Relaxed structures: F-43m GaAs(111)A on R-3m GaGeTe(0001)

4 cells of GaAs(111)A on 4 of GaGeTe(0001), with [10-1] along [1-210]; the film is strained by +1.5% and +1.5% in the plane and −0.5% along its normal. The learned potential PET-MAD placed the film on the substrate, for up to three pairs of terminations. DFT then relaxed up to 6 Å on each side of the interface, with the rest of the substrate held and the rest of the film rigid, and the same atoms of each slab alone.

The interface (28 As, 44 Ga, 16 Ge and 16 Te atoms), relaxed in r2SCAN+rVV10:
104
Lattice="8.1077 0 0 -4.0539 7.0215 0 0 0 57.6" pbc="T T F"
Te 0.008 0.002 6.848
Te 4.062 0.002 6.848
Te -2.019 3.513 6.848
Te 2.035 3.513 6.848
Ga 2.033 1.173 8.105
Ga 6.087 1.173 8.105
Ga 0.007 4.684 8.105
Ga 4.06 4.684 8.105
Ge 2.028 1.17 10.528
Ge 6.082 1.17 10.528
Ge 0.001 4.681 10.528
Ge 4.055 4.681 10.528
Ge 0 2.341 11.34
Ge 4.054 2.341 11.34
Ge -2.027 5.851 11.34
Ge 2.027 5.851 11.34
Ga 0 2.341 13.764
Ga 4.054 2.341 13.764
Ga -2.027 5.851 13.764
Ga 2.027 5.851 13.764
Te 0 0 15.024
Te 4.054 0 15.024
Te -2.027 3.511 15.024
Te 2.027 3.511 15.024
Te 0 2.341 18.59
Te 4.054 2.341 18.59
Te -2.027 5.851 18.59
Te 2.027 5.851 18.59
Ga 0 0 19.85
Ga 4.054 0 19.85
Ga -2.027 3.511 19.85
Ga 2.027 3.511 19.85
Ge 0 0 22.274
Ge 4.054 0 22.274
Ge -2.027 3.511 22.274
Ge 2.027 3.511 22.274
Ge 2.025 1.172 23.073
Ge 6.078 1.171 23.074
Ge -0.002 4.683 23.074
Ge 4.051 4.683 23.074
Ga 6.069 1.127 25.501
Ga 2.015 1.178 25.504
Ga 0.032 4.713 25.501
Ga 3.996 4.715 25.503
Te -0.019 2.352 26.732
Te 4.052 2.352 26.732
Te -2.037 5.848 26.731
Te 2.014 5.859 26.837
Ga -0.143 2.422 29.901
Ga 4.196 2.442 29.901
Ga -2.043 5.678 29.901
As 6.085 0.924 30.058
As 2.032 1.168 30.122
As 0.215 4.8 30.058
As 3.793 4.832 30.053
Ga 6.08 1.173 32.535
Ga -0.001 4.684 32.534
Ga 4.041 4.691 32.529
Ga 2.027 1.173 32.611
As 8.099 0.002 33.372
As 2.024 3.522 33.372
As 6.074 3.517 33.358
As 0.008 7.019 33.371
Ga -2.016 3.506 35.818
Ga 2.038 3.506 35.818
Ga -4.043 7.017 35.818
Ga 0.011 7.017 35.818
As 0.011 2.336 36.614
As 4.065 2.336 36.614
As -2.016 5.847 36.614
As 2.038 5.847 36.614
Ga 0.011 2.336 39.063
Ga 4.065 2.336 39.063
Ga -2.016 5.847 39.063
Ga 2.038 5.847 39.063
As 2.038 1.166 39.859
As 6.092 1.166 39.859
As 0.011 4.676 39.859
As 4.065 4.676 39.859
Ga 2.038 1.166 42.307
Ga 6.092 1.166 42.307
Ga 0.011 4.677 42.307
Ga 4.065 4.677 42.307
As -2.016 3.506 43.103
As 2.038 3.506 43.103
As -4.043 7.017 43.103
As 0.011 7.017 43.103
Ga -2.016 3.506 45.552
Ga 2.038 3.506 45.552
Ga -4.043 7.017 45.552
Ga 0.011 7.017 45.552
As 4.065 2.342 46.276
As -2.021 5.843 46.277
As 2.043 5.843 46.276
As 0.011 2.336 46.53
Ga 4.059 2.496 48.698
Ga -2.161 5.767 48.698
Ga 2.173 5.767 48.699
Ga -0.004 2.34 49.16
As 2.147 1.099 49.556
As 5.963 1.093 49.567
As 0.006 4.819 49.56
As 4.061 4.676 49.794
Ga -0.004 7.019 50.765

The strained slab of F-43m GaAs(111)A alone (28 As and 28 Ga atoms), relaxed in r2SCAN+rVV10:
56
Lattice="8.1077 0 0 -4.0539 7.0215 0 0 0 34.56" pbc="T T F"
Ga -0.162 2.432 6.903
Ga 4.2 2.448 6.902
As 3.789 4.832 6.944
Ga -2.049 5.669 6.902
As 6.079 0.925 6.951
As 2.023 1.171 7.011
As 0.21 4.803 6.95
Ga 6.072 1.175 9.439
Ga -0.006 4.689 9.439
Ga 4.035 4.694 9.433
Ga 2.019 1.178 9.514
As 4.053 0.003 10.281
As 8.092 0.005 10.282
As 2.017 3.527 10.282
As 6.068 3.52 10.274
Ga -0.003 0.005 12.728
Ga 4.05 0.005 12.728
Ga -2.03 3.516 12.728
Ga 2.024 3.516 12.728
As -0.004 2.346 13.524
As 4.05 2.346 13.524
As -2.031 5.856 13.524
As 2.023 5.856 13.524
Ga -0.003 2.346 15.973
Ga 4.05 2.346 15.973
Ga -2.03 5.857 15.973
Ga 2.024 5.857 15.973
As 2.023 1.176 16.769
As 6.077 1.176 16.769
As -0.004 4.686 16.769
As 4.05 4.686 16.769
Ga 2.024 1.176 19.218
Ga 6.077 1.176 19.218
Ga -0.003 4.686 19.218
Ga 4.05 4.686 19.218
As -0.004 0.005 20.014
As 4.05 0.005 20.014
As -2.031 3.516 20.014
As 2.023 3.516 20.014
Ga -0.003 0.005 22.462
Ga 4.05 0.005 22.462
Ga -2.03 3.516 22.462
Ga 2.024 3.516 22.462
As 4.051 2.352 23.186
As -2.036 5.853 23.188
As 2.029 5.853 23.187
As -0.004 2.345 23.44
Ga 4.045 2.506 25.608
Ga -2.176 5.777 25.608
Ga 2.159 5.777 25.61
Ga -0.019 2.35 26.071
As 2.132 1.109 26.466
As 5.949 1.102 26.477
As -0.009 4.829 26.47
As 4.046 4.686 26.704
Ga 4.036 0.007 27.676

The interface (28 As, 44 Ga, 16 Ge and 16 Te atoms), relaxed in r2SCAN+rVV10:
104
Lattice="8.1077 0 0 -4.0539 7.0215 0 0 0 57.6" pbc="T T F"
Te 0.008 0.002 6.598
Te 4.062 0.002 6.598
Te -2.019 3.513 6.598
Te 2.035 3.513 6.598
Ga 2.033 1.173 7.854
Ga 6.087 1.173 7.854
Ga 0.007 4.684 7.854
Ga 4.06 4.684 7.854
Ge 2.028 1.17 10.277
Ge 6.082 1.17 10.277
Ge 0.001 4.681 10.277
Ge 4.055 4.681 10.277
Ge 0 2.341 11.09
Ge 4.054 2.341 11.09
Ge -2.027 5.851 11.09
Ge 2.027 5.851 11.09
Ga 0 2.341 13.514
Ga 4.054 2.341 13.514
Ga -2.027 5.851 13.514
Ga 2.027 5.851 13.514
Te 0 0 14.774
Te 4.054 0 14.774
Te -2.027 3.511 14.774
Te 2.027 3.511 14.774
Te 0 2.341 18.34
Te 4.054 2.341 18.34
Te -2.027 5.851 18.34
Te 2.027 5.851 18.34
Ga 0 0 19.6
Ga 4.054 0 19.6
Ga -2.027 3.511 19.6
Ga 2.027 3.511 19.6
Ge 0 0 22.024
Ge 4.054 0 22.024
Ge -2.027 3.511 22.024
Ge 2.027 3.511 22.024
Ge 2.026 1.171 22.775
Ge 6.078 1.172 22.841
Ge -0.003 4.683 22.841
Ge 4.05 4.683 22.839
Ga 2.025 1.173 25.175
Ga 6.066 1.18 25.281
Ga -0.016 4.689 25.28
Ga 4.025 4.699 25.278
Te 0.034 2.321 26.497
Te 4.004 2.336 26.508
Te -2.047 5.898 26.507
Te 2.004 5.865 26.568
As 6.062 3.525 28.698
Ga 6.06 1.528 30.393
Ga -0.317 4.526 30.393
Ga 4.355 4.511 30.401
Ga 2.013 1.182 30.906
As 2.016 3.599 31.101
As 0.057 6.992 31.102
As 3.975 6.993 31.101
As -2.031 3.516 31.831
Ga 2.034 3.537 33.672
Ga 0.033 7.007 33.676
Ga 4.038 7.009 33.672
Ga -2.018 3.51 34.131
As 0.01 2.339 34.579
As 4.064 2.339 34.579
As -2.017 5.85 34.579
As 2.037 5.85 34.579
Ga 0.011 2.339 37.028
Ga 4.064 2.339 37.028
Ga -2.016 5.85 37.028
Ga 2.038 5.85 37.028
As 2.037 1.169 37.824
As 6.091 1.169 37.824
As 0.01 4.679 37.824
As 4.064 4.679 37.824
Ga 2.038 1.169 40.272
Ga 6.091 1.169 40.272
Ga 0.011 4.68 40.272
Ga 4.065 4.68 40.272
As -2.017 3.509 41.068
As 2.037 3.509 41.068
As -4.043 7.02 41.068
As 0.01 7.02 41.068
Ga -2.016 3.509 43.517
Ga 2.038 3.509 43.517
Ga -4.043 7.02 43.517
Ga 0.011 7.02 43.517
As 0.01 2.339 44.313
As 4.064 2.339 44.313
As -2.017 5.85 44.313
As 2.037 5.85 44.313
Ga 0.005 2.339 46.764
Ga 4.057 2.357 46.772
Ga -2.041 5.839 46.772
Ga 2.047 5.839 46.773
As 2.049 1.156 47.573
As 6.067 1.158 47.571
As 0.003 4.7 47.573
As 4.058 4.679 47.551
Ga 1.602 1.412 49.977
Ga 6.519 1.418 49.976
Ga 0.002 4.178 49.978
Ga 4.051 4.678 50.002
As 2.072 3.53 51.057
As 6.037 3.533 51.051
As 4.057 6.969 51.057

The strained slab of F-43m GaAs(111)A alone (28 As and 28 Ga atoms), relaxed in r2SCAN+rVV10:
56
Lattice="8.1077 0 0 -4.0539 7.0215 0 0 0 35.84" pbc="T T F"
As -0.013 2.353 6.722
Ga 1.774 1.322 8.297
Ga 6.309 1.305 8.304
Ga 0.001 4.424 8.303
As 4.043 0.011 8.817
Ga 4.068 4.678 9.229
As -0.003 0.011 9.42
As -2.001 3.501 9.439
As 2.02 3.516 9.421
Ga 4.056 0.007 11.521
Ga 2.043 3.527 11.849
Ga 4.055 7.011 11.849
Ga 6.065 3.527 11.86
As 0.002 2.347 12.571
As 4.056 2.347 12.571
As -2.025 5.858 12.571
As 2.029 5.858 12.571
Ga 0.003 2.347 15.019
Ga 4.056 2.347 15.019
Ga -2.024 5.858 15.019
Ga 2.029 5.858 15.019
As 2.029 1.177 15.815
As 6.083 1.177 15.815
As 0.002 4.687 15.815
As 4.056 4.687 15.815
Ga 2.029 1.177 18.264
Ga 6.083 1.177 18.264
Ga 0.003 4.688 18.264
Ga 4.056 4.688 18.264
As 0.002 0.006 19.06
As 4.056 0.006 19.06
As -2.025 3.517 19.06
As 2.029 3.517 19.06
Ga 0.003 0.006 21.509
Ga 4.056 0.006 21.509
Ga -2.025 3.517 21.509
Ga 2.029 3.517 21.509
As 0.002 2.347 22.304
As 4.056 2.347 22.304
As -2.025 5.858 22.304
As 2.029 5.858 22.304
Ga -0.003 2.347 24.756
Ga 4.048 2.365 24.764
Ga -2.049 5.847 24.764
Ga 2.039 5.847 24.765
As 4.05 4.687 25.542
As 2.041 1.164 25.564
As 6.059 1.166 25.563
As -0.005 4.708 25.565
Ga 1.594 1.42 27.968
Ga 6.511 1.426 27.968
Ga -0.006 4.186 27.97
Ga 4.043 4.686 27.994
As 2.064 3.537 29.049
As 6.028 3.541 29.043
As 4.049 6.977 29.048
